Relaxed surfaces of Sc4TlS6 (Cmcm)

Miller indices refer to the conventional cell with roughly a = 3.7 Å, b = 12.4 Å, c = 19.6 Å. A slab's termination, or an adsorbate's site, needn't be the most stable one. Unless it was free, the lattice is the bulk crystal's, which may come from another functional.

A (130) slab (48 S, 32 Sc and 8 Tl atoms), relaxed in r2SCAN+rVV10:
88
Lattice="8.3528 0 0 0 19.7219 0 0 0 26.0231" pbc="T T F"
Tl 1.458 14.791 7.292
S 7.39 12.585 7.509
S 4.506 14.791 7.492
S 7.39 16.998 7.509
Sc 5.043 12.551 8.276
Sc 5.043 17.032 8.276
S 2.547 11.473 8.473
S 2.547 18.11 8.473
Sc 8.327 10.816 8.811
Sc 8.327 18.767 8.811
S 5.865 0.022 8.938
S 5.865 9.838 8.938
S 0.819 1.451 9.31
S 0.819 8.41 9.31
Sc 3.343 0.668 9.352
Sc 3.343 9.193 9.352
S 7.232 4.93 9.572
Sc 6.733 2.472 9.744
Sc 6.733 7.389 9.744
S 4.261 2.932 9.776
S 4.261 6.929 9.776
Tl 1.893 4.93 9.977
Tl 7.391 14.791 10.037
S 1.967 14.791 10.256
S 4.996 12.904 10.709
S 4.996 16.678 10.709
Sc 2.523 12.506 10.924
Sc 2.523 17.076 10.924
S 0.017 11.499 11.222
S 0.017 18.084 11.222
Sc 5.841 10.663 11.435
Sc 5.841 18.92 11.435
S 3.366 9.885 11.709
S 3.366 19.698 11.709
Sc 0.875 0.815 11.867
Sc 0.875 9.046 11.867
S 6.712 1.631 12.117
S 6.712 8.23 12.117
Sc 4.217 2.626 12.308
Sc 4.217 7.235 12.308
S 1.756 3.025 12.59
S 1.756 6.836 12.59
Tl 7.667 4.93 12.768
S 4.75 4.93 12.869
S 7.833 14.791 13.154
Tl 4.916 14.791 13.255
S 2.474 12.886 13.433
S 2.474 16.697 13.433
Sc 0.012 12.486 13.715
Sc 0.012 17.096 13.715
S 5.871 11.491 13.907
S 5.871 18.091 13.907
Sc 3.355 10.675 14.156
Sc 3.355 18.907 14.156
S 0.863 0.024 14.314
S 0.863 9.837 14.314
Sc 6.742 0.802 14.588
Sc 6.742 9.059 14.588
S 4.213 1.638 14.801
S 4.213 8.223 14.801
Sc 1.707 2.646 15.099
Sc 1.707 7.215 15.099
S 7.586 3.043 15.315
S 7.586 6.818 15.315
S 2.263 4.93 15.767
Tl 5.192 4.93 15.986
Tl 2.337 14.791 16.046
S 8.321 12.793 16.247
S 8.321 16.79 16.247
Sc 5.849 12.333 16.28
Sc 5.849 17.25 16.28
S 5.351 14.791 16.451
Sc 0.887 10.529 16.671
S 3.411 11.312 16.713
S 3.411 18.271 16.713
Sc 0.887 19.054 16.671
S 6.718 9.883 17.085
S 6.718 19.699 17.085
Sc 4.256 0.955 17.212
Sc 4.256 8.906 17.212
S 1.682 1.612 17.55
S 1.682 8.249 17.55
Sc 7.54 2.69 17.747
Sc 7.54 7.171 17.747
S 5.193 2.724 18.514
S 8.077 4.93 18.531
S 5.193 7.137 18.514
Tl 2.772 4.93 18.731

A (001) slab (12 S, 8 Sc and 2 Tl atoms), relaxed in r2SCAN+rVV10 with the first 10 atoms held:
22
Lattice="3.7275 0 0 1.8638 6.2054 0 0 0 32.6538" pbc="T T F"
S 3.728 3.381 11.987
Sc 1.864 5.042 13.004
S 1.864 0.478 13.375
Tl 3.728 2.034 15.343
S 1.864 4.365 15.343
S 1.864 0.478 17.311
Sc 1.864 5.042 17.682
S 3.728 3.381 18.699
Sc 1.864 1.651 19.475
S 0 0 20.273
S 3.728 5.807 7.359
Sc 3.728 1.015 8.205
S 1.864 2.799 8.819
Sc 3.728 4.516 9.545
S 1.864 6.147 10.47
Sc 1.864 1.686 11.221
Sc 3.728 4.586 21.181
S 1.864 2.835 21.776
Sc 3.728 1.247 23.054
S 3.728 5.735 23.315
S 3.728 2.188 25.135
Tl 1.864 4.229 25.749

A (132) slab (48 S, 32 Sc and 8 Tl atoms), relaxed in r2SCAN+rVV10 with the first 38 atoms held:
88
Lattice="8.3528 0 0 -3.3625 20.4848 0 0 0 25.3296" pbc="T T F"
Sc 2.474 18.295 10.847
S -0.892 11.885 11.108
S 7.225 3.665 11.185
S 5.858 8.745 11.332
Sc -0.021 9.589 11.278
S 2.512 10.397 11.27
Sc 4.993 11.45 11.282
Tl 1.511 13.872 11.309
S 0 18.987 11.332
Tl 1.851 3.618 11.354
Sc 6.722 6.04 11.381
S 0.851 7.093 11.393
Sc 3.384 7.901 11.385
S 4.49 13.825 11.479
S 4.255 5.605 11.556
Sc -2.474 19.68 11.817
S -0.892 15.674 12.172
S 3.346 20.366 12.244
Sc 4.993 15.954 12.547
Sc 4.227 0.787 12.782
S 2.512 16.86 13.085
S 1.76 1.067 13.158
Sc -0.021 17.546 13.513
S 4.965 11.136 13.774
S 4.73 2.916 13.851
Sc 5.836 8.84 13.944
S 0.017 9.649 13.936
Sc 2.498 10.702 13.949
Tl 7.709 2.869 14.02
Sc 4.227 5.291 14.047
S 3.362 7.996 13.998
Tl -0.984 13.124 13.976
S -2.495 18.239 13.998
S 6.708 6.344 14.059
Sc 0.889 7.152 14.051
S 1.995 13.076 14.145
S 1.76 4.856 14.222
Sc 3.384 18.931 14.483
S 6.628 2.387 7.722
S -1.109 18.399 7.83
S 1.516 4.987 7.954
S 1.559 12.51 8.059
Tl 3.903 14.522 8.49
S -1.391 14.553 8.528
Tl 4.281 4.316 8.627
S -0.025 9.52 8.623
S 5.023 11.16 8.637
Sc 5.026 19.103 8.555
Sc -0.583 4.164 8.739
S 3.364 7.991 8.723
Sc -0.801 12.223 8.687
S 2.553 19.675 8.689
S 6.754 6.408 8.777
Sc 2.494 10.432 8.787
Sc 0.941 7.156 8.894
Sc 5.817 8.753 8.901
Sc 0.004 20.195 9.213
S 0.864 0.622 9.649
S 1.663 16.384 9.551
Sc -0.743 16.567 9.7
Sc 6.614 1.334 9.952
S 4.173 1.764 10.397
S 5.007 17.568 10.474
S 5.048 14.977 14.932
S 0.851 19.658 14.855
Sc 2.606 15.407 15.378
Sc 1.61 0.175 15.629
S 0.003 16.12 15.68
S 7.558 0.357 15.778
Sc -2.499 17.031 16.116
Sc 3.404 7.989 16.428
Sc -0.074 9.585 16.435
Sc 6.726 6.309 16.543
Sc 1.669 4.519 16.642
S 5.856 8.751 16.607
S 2.466 10.333 16.553
Sc 1.45 12.577 16.591
S 3.304 17.551 16.641
S 4.197 5.581 16.693
S 0.892 7.221 16.707
Tl 4.939 12.426 16.702
S 2.259 2.188 16.801
Tl 5.317 2.219 16.839
Sc 0.832 18.123 16.774
S -0.692 4.231 17.271
S -0.649 11.754 17.376
S -1.387 18.827 17.5
S 2.592 14.354 17.608

A (112) slab (48 S, 32 Sc and 8 Tl atoms), relaxed in r2SCAN+rVV10 with the first 36 atoms held:
88
Lattice="6.4793 0 0 2.1445 20.9746 0 0 0 29.0768" pbc="T T F"
S 1.094 7.991 11.879
Sc 3.29 17.633 11.932
S 6.504 4.477 12.335
Sc 6.452 15.809 12.281
S 5.026 0.81 12.604
Sc 3.22 13.791 12.588
Tl 6.283 11.278 12.657
Sc 5.38 6.823 12.825
S 4.413 19.553 12.986
Sc 4.377 3.076 13.218
S 4.257 8.972 13.244
S 7.576 17.925 13.406
S 3.263 5.626 13.785
S 4.335 16.113 13.785
S 7.573 14.302 14.164
S 2.268 2.28 14.326
Sc 2.148 8.177 14.352
S 4.257 12.674 14.584
Sc 1.146 4.43 14.745
Tl 2.387 20.949 14.913
S 1.5 10.442 14.965
Sc 5.449 18.436 14.982
S 6.501 6.775 15.235
Sc 2.218 16.418 15.289
Sc 5.38 14.594 15.638
S 5.431 3.262 15.691
Sc 2.148 12.576 15.945
Tl 5.211 10.063 16.013
S 6.098 20.569 15.961
Sc 4.307 5.607 16.181
S 3.341 18.338 16.342
Sc 3.305 1.86 16.574
S 3.184 7.757 16.601
S 6.504 16.709 16.763
S 2.19 4.411 17.142
S 3.263 14.898 17.142
S 4.668 5.537 7.267
S 3.669 13.335 7.628
S 3.137 16.994 7.573
S 6.384 15.481 7.658
Sc 3.116 6.951 8.288
Tl 6.918 12.876 8.409
S 2.089 9.247 8.587
Sc 4.107 18.746 8.903
S 6.406 2.438 8.953
Sc 3.287 11.502 9.033
Sc 4.347 15.235 9.021
S 1.139 5.827 9.091
Sc 7.656 16.931 9.084
S 5.567 20.614 9.331
Sc 5.433 4.633 9.404
Sc 6.516 8.087 9.641
S 5.253 10.199 9.682
Sc 4.645 1.506 10.199
S 2.112 19.155 10.206
S 4.345 6.867 10.468
S 5.425 17.317 10.471
S 3.445 3.534 10.799
S 2.179 15.47 10.839
Sc 3.256 9.185 11.023
S 5.287 13.897 11.074
Tl 1.388 1.206 11.411
Sc 2.202 5.644 11.435
S 2.497 11.669 11.352
Sc 6.46 19.464 11.585
S 6.462 13.06 17.466
S 1.164 1.002 17.557
Sc 1.086 6.939 17.935
S 3.332 11.403 17.893
Sc 6.562 3.191 18.18
Tl 7.685 19.726 18.407
S 5.418 5.471 18.525
Sc 4.231 17.261 18.506
S 6.899 9.203 18.739
Sc 7.549 15.191 18.751
S 4.403 2.013 18.966
Sc 1.208 11.509 19
Sc 4.169 13.516 18.952
Sc 3.191 4.352 19.411
Sc 2.363 0.811 19.626
Tl 3.942 8.673 19.581
S 2.147 17.103 19.785
S 4.921 19.319 19.791
S 5.378 15.469 19.988
S 2.159 6.402 20.064
S 2.086 13.404 20.345
S 1.325 2.889 20.411
Tl 6.451 17.622 21.696

A (131) slab (48 S, 32 Sc and 8 Tl atoms), relaxed in r2SCAN+rVV10 with the first 31 atoms held:
88
Lattice="8.3528 0 0 2.4952 19.9154 0 0 0 26.6727" pbc="T T F"
Sc 3.341 17.624 11.27
S 9.22 18.375 11.658
Sc 6.746 19.127 12.046
Tl 2.378 13.303 12.321
S 8.328 11.307 12.387
S 4.213 19.864 12.378
S 5.357 13.279 12.495
Sc 5.861 10.899 12.619
S 3.379 9.854 12.747
Sc 7.589 0.918 12.79
Sc 9.199 9.054 12.864
S 8.328 15.204 12.935
S 6.725 8.225 13.03
S 5.122 1.245 13.124
Sc 4.251 7.396 13.196
S 1.718 6.596 13.312
Sc 5.861 15.532 13.269
Sc 7.589 5.55 13.441
S 8.092 3.171 13.564
Tl 2.719 3.147 13.738
S 5.122 5.143 13.672
S 3.379 16.501 13.681
Sc 9.199 17.239 14.013
S 6.725 17.99 14.401
Sc 4.251 18.741 14.789
S 5.833 10.921 15.13
Tl 8.236 12.918 15.063
S 10.071 19.479 15.121
S 2.862 12.894 15.237
Sc 3.365 10.514 15.361
S 9.237 9.469 15.49
S 4.725 16.304 7.188
Sc 2.562 16.814 8.083
S 8.381 17.361 8.238
Sc 5.828 17.87 8.68
S 3.378 18.966 8.979
S 2.378 11.406 9.203
Tl 4.884 13.521 9.349
S 7.877 13.628 9.503
Sc 9.121 19.504 9.505
S 4.147 0.267 9.617
Sc 8.401 11.283 9.944
S 5.897 10.197 10.033
S 2.498 15.55 10.133
Sc 1.741 1.246 10.22
S 7.623 1.686 10.338
S 9.226 8.502 10.298
Sc 3.329 9.49 10.27
S 2.271 3.653 10.368
S 4.18 7.051 10.547
Sc 8.343 15.811 10.452
Sc 6.693 7.807 10.623
Tl 5.257 3.57 10.905
S 7.625 5.536 10.854
Sc 1.738 6.015 10.857
S 5.868 16.82 10.959
Sc 5.083 0.519 15.557
Sc 6.704 8.653 15.607
S 4.223 7.814 15.7
S 2.608 0.916 15.832
S 5.811 14.8 15.756
Sc 3.33 15.273 15.847
Sc 1.763 6.983 15.888
S 7.581 6.136 15.979
Sc 5.086 5.08 16.192
S 2.598 4.674 16.324
S 9.262 16.172 16.443
S 5.618 2.717 16.503
Sc 6.752 16.932 16.604
Tl 8.54 2.682 16.717
S 4.223 17.519 17.115
Sc 10.119 18.442 17.391
S 7.539 19.054 17.824
S 3.327 10.436 17.925
Sc 9.163 9.967 17.963
Tl 5.722 12.548 18.043
Sc 4.236 8.162 18.127
S 8.457 12.16 18.136
Sc 2.547 0.202 18.183
S 6.746 8.855 18.231
Sc 7.622 6.452 18.463
S 1.736 7.395 18.476
S 5.035 5.77 18.722
Sc 2.533 4.67 18.787
S 0.19 0.148 18.896
S 3.076 2.332 19.236
Tl 6.12 2.29 19.454
S 8.532 4.488 19.495

A (132) slab (48 S, 32 Sc and 8 Tl atoms), relaxed in r2SCAN+rVV10 with the first 42 atoms held:
88
Lattice="8.3528 0 0 -3.3625 20.4848 0 0 0 26.5499" pbc="T T F"
S -2.478 15.362 11.029
S 1.76 20.054 11.102
Sc 3.341 16.048 11.457
S -0.025 9.639 11.718
S 8.092 1.419 11.795
S 6.725 6.499 11.942
Sc 0.846 7.343 11.888
S 3.379 8.151 11.88
Sc 5.861 9.204 11.893
Tl 2.378 11.626 11.92
S 0.867 16.741 11.942
Tl 2.719 1.371 11.964
Sc 7.589 3.793 11.991
S 1.718 4.846 12.003
Sc 4.251 5.655 11.995
S 5.357 11.579 12.089
S 5.122 3.359 12.166
Sc -1.607 17.434 12.427
S -0.025 13.428 12.782
S 4.213 18.12 12.855
Sc 5.861 13.708 13.158
Sc 1.732 19.025 13.392
S 3.379 14.614 13.695
S -0.736 19.306 13.768
Sc 0.846 15.3 14.123
S 5.833 8.89 14.384
S 5.597 0.67 14.461
S 0.884 7.402 14.546
Tl 0.224 0.623 14.63
S 4.23 5.75 14.608
Sc 6.704 6.594 14.554
Sc 3.365 8.455 14.559
Tl -0.117 10.878 14.586
S -1.628 15.993 14.608
Sc 5.094 3.045 14.657
S 7.576 4.098 14.669
Sc 1.756 4.906 14.661
S 2.627 2.61 14.832
S 2.862 10.83 14.755
Sc 4.251 16.685 15.093
S 5.833 12.68 15.448
S 1.718 17.371 15.521
S 4.73 15.285 7.231
Sc 2.566 15.667 8.186
S 0.024 16.184 8.404
S 2.396 10.229 8.587
Sc -2.527 16.668 8.897
S 2.505 2.476 9.017
Tl 4.896 12.257 8.995
Tl 5.243 2.088 9.083
S 5.903 8.893 9.245
S -0.472 12.337 9.174
S 4.206 5.757 9.337
S 0.867 7.226 9.27
Sc 0.067 9.946 9.293
S 3.37 17.687 9.347
Sc 3.334 8.176 9.376
S 7.63 4.162 9.45
Sc 1.798 4.627 9.481
Sc 6.706 6.438 9.499
Sc 0.751 18.123 9.942
S 2.5 14.144 10.052
S -1.704 18.815 10.164
Sc -0.004 14.362 10.401
Sc 4.259 19.648 10.9
Sc 3.333 13.086 15.65
Sc -0.756 18.372 16.149
S 0.944 13.919 16.386
S 5.092 18.59 16.498
Sc -1.511 14.611 16.608
Sc 4.249 5.811 17.051
Sc 0.804 7.622 17.068
S 3.325 8.087 17.099
Sc 7.62 4.073 17.173
S 6.749 6.492 17.212
S 4.223 15.047 17.203
Sc 2.535 2.303 17.257
S 5.051 3.356 17.305
S 1.735 5.023 17.28
S -0.289 20.397 17.376
S 0.096 9.773 17.533
Tl 5.712 10.161 17.467
Tl 2.696 20.477 17.555
Sc 1.766 16.066 17.653
S 0.206 2.02 17.963
S -0.785 16.55 18.146
Sc 5.027 17.067 18.364
S 2.862 17.448 19.319

A (011) slab (48 S, 32 Sc and 8 Tl atoms), relaxed in r2SCAN+rVV10 with the first 36 atoms held:
88
Lattice="7.4551 0 0 0 23.302 0 0 0 25.0087" pbc="T T F"
S 0 3.477 10.679
S 3.728 3.477 10.679
S 0 20.514 10.719
S 3.728 20.514 10.719
Sc 0 18.057 10.88
Sc 3.728 18.057 10.88
S 0 15.424 11.15
S 3.728 15.424 11.15
S 1.864 9.372 11.529
S 5.591 9.372 11.529
S 1.864 0.112 11.634
S 5.591 0.112 11.634
Sc 1.864 5.056 11.73
Sc 5.591 5.056 11.73
Tl 0 11.866 11.797
Tl 3.728 11.866 11.797
Sc 1.864 21.074 12.307
Sc 5.591 21.074 12.307
S 0 6.61 12.702
S 3.728 6.61 12.702
S 1.864 18.261 12.702
S 5.591 18.261 12.702
Sc 1.864 15.448 13.097
Sc 5.591 15.448 13.097
Tl 0 1.354 13.607
Tl 3.728 1.354 13.607
Sc 1.864 8.165 13.674
Sc 5.591 8.165 13.674
S 1.864 13.108 13.77
S 5.591 13.108 13.77
S 1.864 3.848 13.875
S 5.591 3.848 13.875
S 0 21.098 14.254
S 3.728 21.098 14.254
Sc 0 18.465 14.524
Sc 3.728 18.465 14.524
S 0 14.69 7.471
S 3.728 14.69 7.471
S 1.864 3.521 7.618
S 5.591 3.521 7.618
S 0 9.85 8.186
S 3.728 9.85 8.186
Sc 0 12.258 8.192
Sc 3.728 12.258 8.192
Tl 1.864 21.344 8.321
Tl 5.591 21.344 8.321
S 0 0.442 8.5
S 3.728 0.442 8.5
Sc 0 4.784 8.572
Sc 3.728 4.784 8.572
Sc 1.864 15.277 9.06
Sc 5.591 15.277 9.06
S 1.864 17.783 9.2
S 5.591 17.783 9.2
Sc 1.864 1.651 9.517
Sc 5.591 1.651 9.517
S 1.864 6.502 9.477
S 5.591 6.502 9.477
S 1.864 12.771 9.633
S 5.591 12.771 9.633
Sc 0 8.417 10.095
Sc 3.728 8.417 10.095
S 0 9.812 14.229
S 3.728 9.812 14.229
S 0 15.985 14.788
S 3.728 15.985 14.788
Sc 0 5.279 15.02
Sc 3.728 5.279 15.02
Sc 1.864 11.161 15.468
Sc 5.591 11.161 15.468
Sc 1.864 21.558 15.932
Sc 5.591 21.558 15.932
S 1.864 6.893 16.032
S 5.591 6.893 16.032
Sc 1.864 2.049 16.122
Sc 5.591 2.049 16.122
S 1.864 19.068 16.219
S 5.591 19.068 16.219
Sc 0 8.634 16.452
Sc 3.728 8.634 16.452
Tl 1.864 14.375 16.533
Tl 5.591 14.375 16.533
S 0 23.299 16.705
S 3.728 23.299 16.705
S 0 3.503 16.874
S 3.728 3.503 16.874
S 0 11.042 17.218
S 3.728 11.042 17.218

A (134) slab (60 S, 40 Sc and 10 Tl atoms), relaxed in r2SCAN+rVV10 with the first 38 atoms held:
110
Lattice="8.3528 0 0 1.6279 22.6197 0 0 0 27.0126" pbc="T T F"
S 5.874 6.15 11.422
S 2.47 7.634 11.614
Sc 2.498 12.605 11.558
Sc 8.356 7.17 11.682
Sc 3.384 16.398 11.727
S 9.72 20.891 12.166
Tl 4.874 9.518 12.279
S 8.37 13.358 12.294
S 9.203 16.964 12.304
Tl 4.347 20.805 12.319
S 7.853 9.432 12.432
Sc 7.589 0.533 12.916
Sc 5.836 13.924 12.872
S 5.122 0.069 12.984
Sc 6.722 17.717 13.04
S 1.718 1.553 13.177
Sc 4.251 2.34 13.359
S 6.725 3.173 13.506
S 2.47 11.065 13.542
S 3.362 14.483 13.506
S 4.255 17.901 13.471
Sc 0.846 4.006 13.653
S 3.379 4.794 13.836
S 8.328 6.277 14.029
Sc 8.356 11.249 13.973
Sc 5.861 5.814 14.096
Sc 9.241 15.042 14.141
S 7.225 19.535 14.581
Tl 2.378 8.161 14.693
S 5.874 12.002 14.709
S 6.708 15.608 14.718
Tl 1.851 19.449 14.734
S 5.357 8.075 14.846
Sc 3.341 12.568 15.286
Sc 6.722 21.796 15.331
S 4.255 21.333 15.398
Sc 4.227 16.361 15.454
S 7.576 0.197 15.591
S 4.427 12.471 7.231
Tl 1.681 12.109 7.26
S 4.742 16.191 7.541
Tl 6.703 10.909 7.673
S 1.894 2.9 8.007
S 6.626 4.383 8.338
Sc 2.524 16.642 8.41
S 9.194 20.309 8.45
Sc 4.158 3.733 8.488
Sc 0.807 5.025 8.715
S 3.305 5.992 8.707
S 7.49 13.63 8.703
S 8.386 17.06 8.716
S 4.83 8.964 8.906
Sc 5.061 13.928 8.946
Sc 5.856 6.791 9.029
S 8.371 7.457 9.014
Sc 5.864 17.489 9.34
Sc 2.445 8.616 9.409
S 4.114 22.531 9.721
Tl 6.896 22.011 9.848
S 1.811 10.903 9.899
S 2.5 14.693 9.915
Sc 1.845 21.879 9.89
S 3.367 18.28 9.993
Sc 8.282 15.103 10.382
Sc 9.105 18.854 10.433
S 7.654 1.448 10.47
Sc 1.796 2.147 10.507
S 4.264 2.91 10.806
Sc 6.738 3.743 10.933
S 6.67 19.217 10.944
S 0.851 4.554 11.147
S 4.945 12.443 11.091
S 5.879 15.804 11.136
Sc 3.338 5.33 11.299
Sc 1.759 1.016 15.714
S 4.246 1.793 15.866
S 9.199 13.163 15.876
S 1.78 16.523 15.922
Sc 6.712 2.603 16.08
S 8.407 9.749 16.069
S 0.834 3.436 16.207
Sc 3.302 4.2 16.505
S 5.796 4.898 16.543
Sc 5.972 10.113 16.579
Sc 6.796 13.863 16.63
S 3.358 10.687 17.019
Sc 4.88 7.087 17.123
S 4.225 14.273 17.097
S 4.914 18.063 17.114
Tl 8.182 6.955 17.164
S 2.611 6.435 17.292
Sc 4.28 20.35 17.604
Sc 0.861 11.477 17.673
S 6.707 21.51 17.999
Sc 9.222 22.175 17.983
Sc 1.664 15.038 18.067
S 1.895 20.002 18.106
S 1.792 0.355 18.306
Sc 4.29 1.321 18.298
S 6.692 11.907 18.297
S 7.588 15.337 18.31
Sc 0.939 2.613 18.524
S 5.884 8.658 18.563
Sc 4.201 12.324 18.602
S 6.824 1.964 18.675
S 3.203 3.446 19.006
Tl 8.375 18.057 19.339
S 1.983 12.775 19.472
S 2.298 16.495 19.781
Tl 5.044 16.857 19.752

A (133) slab (60 S, 40 Sc and 10 Tl atoms), relaxed in r2SCAN+rVV10 with the first 45 atoms held:
110
Lattice="8.3528 0 0 -0.8673 21.4002 0 0 0 29.3703" pbc="T T F"
S 0.867 14.95 12.133
S -0.025 11.558 12.554
S 4.73 20.091 12.631
Sc 6.746 15.577 12.701
Tl -0.644 20.022 12.792
Sc 5.861 11.789 12.961
Sc 5.094 1.022 13.121
S 2.627 0.569 13.24
S 4.213 16.204 13.21
S 7.576 2.065 13.264
Sc 1.756 2.868 13.357
S 4.23 3.712 13.409
Sc 6.704 4.556 13.461
S 0.884 5.36 13.554
S 5.833 6.856 13.578
S 3.379 12.621 13.608
Sc 3.365 6.403 13.697
Sc 1.732 17.036 13.857
Tl -0.117 8.803 14.026
Sc 0.846 13.248 14.118
S 2.862 8.735 14.188
S 7.617 17.267 14.264
S 6.725 13.875 14.685
S 5.833 10.483 15.106
S 2.235 19.016 15.183
Sc 4.251 14.502 15.253
Tl 5.214 18.947 15.344
Sc 3.365 10.714 15.513
Sc 1.732 21.347 15.673
S 5.08 0.99 15.816
S 1.718 15.129 15.763
S -0.736 20.894 15.792
Sc 7.614 1.793 15.909
S 1.735 2.637 15.961
Sc 4.208 3.481 16.013
S 6.742 4.285 16.106
S 3.337 5.781 16.13
Sc 0.87 5.328 16.249
S 0.884 11.546 16.16
Sc 7.589 15.961 16.409
Tl 5.741 7.728 16.578
S 0.367 7.66 16.74
Sc 6.704 12.173 16.67
S 5.122 16.192 16.816
S 4.23 12.8 17.237
S 4.715 14.145 7.27
S 7.775 2.83 7.977
S 2.399 8.945 8.058
S 4.135 4.366 8.167
Sc 2.555 14.38 8.279
Sc 1.671 3.723 8.388
S 0.811 5.997 8.351
Sc 6.674 5.022 8.472
S 5.906 7.497 8.5
Tl 4.905 10.965 8.51
Sc 3.37 6.831 8.599
S 0.024 14.869 8.561
Sc 0.051 8.629 8.733
S 7.885 11.008 8.799
Sc 5.821 15.257 9.132
S 3.372 16.211 9.71
S 2.516 12.643 9.943
Tl 2.064 20.926 9.986
S -0.68 21.305 10.078
Sc 0 12.825 10.334
Sc 0.757 16.591 10.332
Sc 7.648 2.01 10.458
S 6.638 17.228 10.644
S 5.142 1.636 10.652
S 1.72 3.226 10.783
Sc 4.275 3.939 10.791
S 6.722 4.803 10.92
Sc 0.814 5.686 10.985
S 3.375 6.497 11.079
S -0.027 8.017 11.101
S 5.871 13.654 11.065
Sc 5.86 7.556 11.156
Tl 2.44 9.884 11.392
S 5.354 9.931 11.432
Sc 4.266 17.992 11.459
Sc 3.342 14.326 11.62
S 1.768 18.4 11.695
S 3.312 9.32 17.685
Sc 1.76 13.435 17.74
Sc 0.827 9.743 17.903
S -0.22 17.864 17.892
Sc -0.772 20.251 18.14
Tl 2.886 18.064 18.22
Sc 5.151 0.669 18.301
S 7.578 14.058 18.291
S 1.707 21.329 18.35
Sc 1.747 2.393 18.395
S 7.606 1.604 18.521
S 4.264 3.061 18.628
Sc 6.68 4.184 18.645
S 0.837 4.656 18.723
S 6.814 10.507 18.719
S 5.266 19.953 18.847
Sc 4.327 11.131 19.02
Sc 5.08 14.883 19.059
S 5.991 6.273 19.364
Tl 3.253 6.605 19.4
S 2.522 15.101 19.404
S 1.713 11.558 19.652
Sc 7.599 12.479 20.254
S 5.492 16.436 20.682
S 5.035 12.762 20.825
Tl -0.186 16.81 20.827
Sc 2.532 13.409 21.095
S 0.364 13.585 22.092
